Relaxed point defects in Li2NaAlS3 (Pnma)

Each is one defect in a periodic cell, named by the atoms that it adds and removes. Nearby atoms may have rearranged, and its site needn't be the most stable one. Unless it was free, the lattice is the bulk crystal's, which may come from another functional.

P in place of one S atom (Al8Li16Na8PS23, charge +1), loosely relaxed in r2SCAN:
56
Lattice="-6.882 0 6.891 6.882 0 6.891 0 12.1807 0" pbc="T T T"
Al 0.668 2.656 0.747
P 2.014 3.633 2.312
Na -0.034 9.16 2.443
Al -2.572 2.998 2.835
S 2.16 7.382 2.837
S 2.095 10.932 2.752
Li -2.291 6.951 2.906
Li -2.32 11.36 2.862
S -2.07 1.24 4.08
S -2.154 4.818 4.053
Al 2.579 9.179 4.058
Li 2.429 5.485 4.195
S -2.025 9.139 4.265
Li 2.386 0.414 4.353
Na 0.089 3.139 4.42
Na 3.42 3.044 5.756
Na -3.416 2.959 5.922
S -5.466 9.082 6.036
S 1.425 9.215 6.018
Li 5.623 0.636 6.133
S -5.672 1.169 6.142
Al 5.997 9.117 6.231
Al -0.876 9.165 6.226
Li -1.079 0.833 6.312
S 1.335 1.295 6.275
S 1.4 4.877 6.31
Li -1.103 5.31 6.317
Li 5.512 5.221 6.507
S -5.156 4.661 7.249
Li 1.104 6.973 7.425
Li -5.79 11.29 7.384
Al 0.908 3.085 7.534
S 5.569 7.335 7.519
S -1.311 7.379 7.491
S 5.543 10.895 7.505
S -1.339 10.956 7.473
Li 1.092 11.404 7.485
Li -5.799 6.977 7.584
S 5.319 2.935 7.676
S -1.365 3.102 7.7
Na -3.458 9.126 7.878
Na 3.401 9.149 7.879
Na -0.044 9.184 9.293
S 2.002 3.012 9.535
Al -2.557 3.185 9.618
Li -2.372 11.447 9.618
S 2.11 7.39 9.653
S 2.11 10.932 9.7
Li -2.261 6.926 9.772
Li 2.434 5.25 10.431
S -2.295 1.316 10.846
Li 2.392 0.764 10.872
S -1.955 4.863 11.016
Al 2.56 9.146 10.957
S -2.009 9.201 11.156
Na -0.05 2.876 11.275

P in place of one S atom (Al8Li16Na8PS23, charge +3), loosely relaxed in r2SCAN:
56
Lattice="-6.882 0 6.891 6.882 0 6.891 0 12.1807 0" pbc="T T T"
P 2.042 5.216 2.31
S 2.215 7.373 2.299
Na -0.125 8.992 2.318
S 2.326 2.152 2.589
S 2.015 10.747 2.724
Al -2.389 2.907 2.925
Li -2.291 6.813 2.89
Li -2.254 11.237 2.927
Li 1.028 0.436 4.033
Al 2.562 9.031 3.98
S -1.797 1.121 4.114
S -2.041 4.74 4.137
Na 0.474 3.505 4.272
S -1.975 9.005 4.302
Na 3.455 2.984 5.886
Li 3.42 6.253 5.92
S 1.507 8.622 5.882
S -5.562 9.158 5.929
Na -3.175 2.884 6.009
S -5.696 1.229 6.053
Al 5.903 9.075 6.133
Li -0.947 5.393 6.194
Al -0.751 8.974 6.225
S 1.395 1.281 6.324
Li -0.988 0.782 6.385
S 1.454 4.837 6.472
Li 6.022 4.99 6.619
Li 5.804 0.732 6.768
Li -5.884 7.082 7.041
S -5.173 4.754 7.06
S 5.409 7.202 7.31
Li -5.804 11.251 7.285
S -1.153 10.828 7.441
S 5.489 10.777 7.494
Al 0.964 3.027 7.647
S -1.314 7.269 7.553
Na -3.389 9.139 7.556
Al -5.9 2.655 7.726
Li 0.992 6.732 7.741
S 5.578 2.896 7.814
Li 1.129 11.636 7.769
Na 3.292 9.146 7.871
S -1.318 2.866 8.124
Na 0.029 9.14 9.319
Li -2.506 11.25 9.449
Al -2.914 3.827 9.464
S 2.194 2.898 9.586
S 2.15 7.275 9.729
S 2.209 10.886 9.743
Li -2.12 6.838 9.787
Li 2.51 5.13 10.603
Na -0.117 2.717 10.92
Li 2.575 0.701 10.954
S -2.06 9.058 11.037
Al 2.615 9.067 10.951
S -1.969 4.751 11.255

P in place of one S atom (Al8Li16Na8PS23, charge +2, atomic moments summing to 0.5 μB), loosely relaxed in r2SCAN:
56
Lattice="-6.882 0 6.891 6.882 0 6.891 0 12.1807 0" pbc="T T T"
Na 0.042 9.11 2.332
S 2.302 10.892 2.582
S 2.2 7.309 2.705
Al -2.658 2.976 2.832
S 1.838 3.001 2.794
Li -2.3 6.839 2.791
Li -2.22 11.406 2.921
Li 2.133 0.682 3.902
Al 2.726 9.11 3.889
S -2.225 4.835 4.006
Li 2.239 5.292 4.014
S -2.203 1.266 4.188
S -1.887 9.26 4.255
S 4.464 1.272 4.471
Na -0.182 3.006 4.536
Na -3.424 3.326 5.898
S 1.746 9.21 5.91
Li -1.12 5.708 6.002
S -5.445 9.242 5.974
Al -0.508 9.361 6.05
Na 3.392 3.26 6.149
Al 6.016 9.133 6.141
S -5.611 4.795 6.313
Li 5.779 5.269 6.343
S -5.406 1.253 6.373
S 1.02 4.546 6.385
Li 5.824 0.87 6.455
P 0.776 0.629 6.561
Li -2.69 0.76 6.601
Li 2.885 11.365 7.067
S -0.739 11.473 7.131
Li -5.753 6.888 7.4
S 5.617 7.362 7.442
S -1.11 7.708 7.425
S 5.422 10.911 7.405
Li -5.813 11.332 7.383
Al -5.999 3.033 7.631
Li 1.139 6.697 7.621
Al 0.473 2.807 7.703
Na -3.446 9.011 7.723
S 5.46 2.968 7.81
S -1.767 2.741 7.962
Na 3.487 8.885 7.967
Na 0.163 9.336 9.201
S 1.906 2.882 9.482
S 2.274 10.947 9.589
Li -2.221 6.857 9.753
S 2.16 7.372 9.761
Al -2.77 2.99 9.953
Li -2.303 11.468 10.122
Li 2.269 0.78 10.88
Li 2.23 5.303 10.91
Al 2.654 9.211 10.937
S -1.864 9.156 10.999
S -2.198 4.826 11.066
Na -0.032 3 11.431

P in place of one S atom (Al16Li32Na16PS47, charge -1), relaxed in r2SCAN:
112
Lattice="0 0 13.7821 0 -12.1807 6.891 13.764 0 6.891" pbc="T T T"
S 2.091 -1.259 2.803
Li 4.527 -0.771 2.866
Al 2.541 -3.046 4.062
S 4.844 -3.052 4.276
S 1.4 -3.055 6.03
S 8.284 -3.039 6.026
S 1.254 -7.354 6.173
Al 5.981 -3.047 6.242
Li 7.973 -5.295 7.44
Li 1.094 -0.798 7.45
Li 7.965 -0.793 7.449
Al 0.865 -9.134 7.532
Li 1.086 -5.354 7.451
S 5.535 -4.836 7.5
S 5.532 -1.262 7.504
S 12.397 -1.255 7.496
Na 3.377 -3.048 7.894
Na 10.261 -3.043 7.889
Na 6.818 -3.053 9.302
Na 13.717 -3.037 9.285
P 1.986 -9.129 9.501
Al 4.264 -9.131 9.661
Li 11.413 -5.291 9.736
S 2.092 -4.826 9.693
S 8.97 -4.825 9.687
S 2.093 -1.252 9.694
S 8.966 -1.259 9.694
Li 11.413 -0.788 9.742
Li 4.526 -5.315 9.756
Li 4.529 -0.786 9.755
Li 2.324 -11.292 10.796
Li 2.322 -6.971 10.802
S 4.837 -10.923 10.937
S 4.838 -7.342 10.939
S 11.621 -7.344 10.928
Li 9.183 -6.895 10.882
Al 2.543 -3.041 10.953
Al 9.427 -3.043 10.952
S 4.845 -3.035 11.168
S 11.729 -3.044 11.155
Na 0.032 -9.142 11.346
Na 6.902 -9.133 11.317
Na 3.455 -9.133 12.653
Na 10.324 -9.129 12.717
S 8.285 -3.05 12.918
S 1.401 -3.033 12.921
S 8.205 -10.921 13.147
S 8.204 -7.347 13.146
Al 12.865 -3.053 13.128
Al 5.982 -3.04 13.134
Li 5.751 -11.377 13.167
Li 12.619 -11.359 13.186
S 1.338 -10.932 13.161
S 1.338 -7.339 13.163
Li 5.751 -6.891 13.169
Li 12.62 -6.911 13.185
Li 1.096 -5.291 14.341
Li 7.964 -5.296 14.341
Li 7.975 -0.793 14.331
Li 1.086 -0.736 14.341
Al 0.887 -9.136 14.404
Al 7.738 -9.135 14.405
S 5.531 -4.825 14.397
S 12.398 -4.834 14.389
S 5.537 -1.251 14.392
S 12.409 -1.264 14.383
S 5.431 -9.135 14.603
S 12.278 -9.135 14.565
Na 3.379 -3.034 14.791
Na 10.261 -3.05 14.784
Na 6.822 -3.037 16.195
Na 13.717 -3.05 16.182
S 2.004 -9.136 16.381
S 8.874 -9.135 16.377
Al 4.303 -9.135 16.587
Al 11.19 -9.135 16.55
Li 4.527 -5.301 16.646
Li 11.415 -5.302 16.634
S 2.092 -4.835 16.585
S 8.967 -4.831 16.586
S 8.972 -1.264 16.579
Li 11.413 -0.798 16.628
Li 2.309 -11.364 17.792
Li 9.206 -11.366 17.777
S 11.636 -10.917 17.827
S 11.639 -7.354 17.828
Li 2.306 -6.906 17.788
Li 9.208 -6.903 17.776
Al 9.428 -3.047 17.844
S 4.764 -10.915 17.856
S 4.762 -7.353 17.855
S 11.729 -3.047 18.046
Na 0.004 -9.136 18.221
Na 6.903 -9.131 18.245
Na 10.369 -9.13 19.625
Na 3.435 -9.13 19.727
S 1.256 -10.916 19.958
S 8.234 -10.923 20.022
S 8.234 -7.344 20.022
Al 12.866 -3.036 20.018
Li 12.667 -11.376 20.072
Li 5.773 -11.347 20.107
Li 5.772 -6.92 20.106
Li 12.669 -6.895 20.072
Al 7.773 -9.134 21.277
S 12.411 -4.825 21.273
S 5.501 -9.132 21.489
S 12.336 -9.136 21.494
S 8.893 -9.135 23.25
Al 11.187 -9.135 23.452
Li 9.183 -11.375 24.666
S 11.621 -10.925 24.711

P in place of one S atom (Al16Li32Na16PS47, atomic moments summing to 0.4 μB), relaxed in r2SCAN:
112
Lattice="0 0 13.7821 0 -12.1807 6.891 13.764 0 6.891" pbc="T T T"
S 2.086 -1.251 2.823
Li 4.538 -0.804 2.852
Al 2.542 -3.052 4.076
S 4.844 -3.042 4.278
S 1.401 -3.042 6.044
S 8.284 -3.04 6.038
S 1.272 -7.336 6.22
Al 5.983 -3.045 6.248
Al 0.8 -9.137 7.464
Li 1.077 -5.301 7.458
Li 7.978 -5.287 7.453
S 5.531 -4.834 7.506
S 5.52 -1.258 7.505
S 12.401 -1.261 7.516
Li 1.075 -0.811 7.481
Li 7.965 -0.793 7.457
Na 3.38 -3.042 7.907
Na 10.256 -3.047 7.909
Na 6.829 -3.037 9.305
Na 13.704 -3.045 9.314
P 1.999 -9.121 9.462
Al 4.337 -9.131 9.656
Li 4.541 -5.283 9.745
S 2.09 -4.839 9.714
S 8.963 -4.827 9.702
S 2.086 -1.257 9.706
S 8.968 -1.253 9.705
Li 11.403 -5.287 9.757
Li 4.529 -0.793 9.756
Li 11.411 -0.801 9.76
S 4.776 -10.926 10.941
S 4.784 -7.34 10.942
S 11.627 -7.346 10.945
Li 9.187 -6.886 10.896
Al 2.543 -3.04 10.967
Al 9.422 -3.042 10.963
Li 2.377 -11.503 11.08
Li 2.377 -6.778 11.072
S 4.845 -3.046 11.169
S 11.725 -3.047 11.178
Na 6.91 -9.134 11.346
Na 0.014 -9.129 11.404
Na 3.453 -9.134 12.701
Na 10.308 -9.136 12.72
S 1.4 -3.049 12.935
S 8.283 -3.05 12.93
S 8.185 -10.92 13.142
S 8.188 -7.351 13.145
Al 5.982 -3.044 13.139
Al 12.86 -3.047 13.148
Li 5.749 -11.376 13.202
Li 12.601 -11.39 13.187
S 1.328 -10.93 13.198
S 1.33 -7.339 13.201
Li 5.751 -6.894 13.204
Li 12.601 -6.884 13.19
Li 7.964 -5.297 14.349
Li 1.074 -0.792 14.348
Li 7.979 -0.802 14.342
Al 0.878 -9.134 14.448
Al 7.728 -9.136 14.41
Li 1.076 -5.279 14.372
S 5.518 -4.83 14.397
S 12.404 -4.832 14.407
S 5.531 -1.254 14.397
S 12.404 -1.26 14.406
S 5.422 -9.135 14.618
S 12.26 -9.138 14.567
Na 10.258 -3.054 14.796
Na 3.378 -3.038 14.8
Na 6.825 -3.051 16.195
Na 13.706 -3.049 16.205
S 2.009 -9.136 16.407
S 8.883 -9.137 16.368
Al 4.312 -9.135 16.602
Al 11.194 -9.136 16.567
Li 4.529 -5.296 16.646
Li 11.41 -5.288 16.65
S 2.086 -4.834 16.597
S 8.966 -4.837 16.596
S 8.964 -1.265 16.591
Li 11.404 -0.805 16.646
Li 2.32 -11.374 17.794
Li 9.212 -11.371 17.783
S 11.654 -10.92 17.835
S 11.653 -7.349 17.831
Li 2.321 -6.897 17.794
Li 9.211 -6.899 17.781
S 4.764 -10.925 17.857
S 4.765 -7.344 17.856
Al 9.422 -3.048 17.852
S 11.725 -3.045 18.069
Na 6.913 -9.132 18.246
Na 10.373 -9.129 19.627
Na 3.45 -9.133 19.697
S 1.273 -10.937 20.003
S 8.243 -10.929 20.028
S 8.243 -7.338 20.028
Al 12.859 -3.045 20.039
Li 5.792 -11.375 20.086
Li 12.64 -11.383 20.099
Li 5.79 -6.894 20.087
Li 12.641 -6.886 20.097
Al 7.785 -9.134 21.276
S 12.404 -4.832 21.297
S 5.503 -9.134 21.487
S 12.336 -9.134 21.511
S 8.883 -9.134 23.263
Al 11.177 -9.135 23.469
Li 9.188 -11.385 24.676
S 11.627 -10.925 24.725
Na 13.761 -9.135 25.113
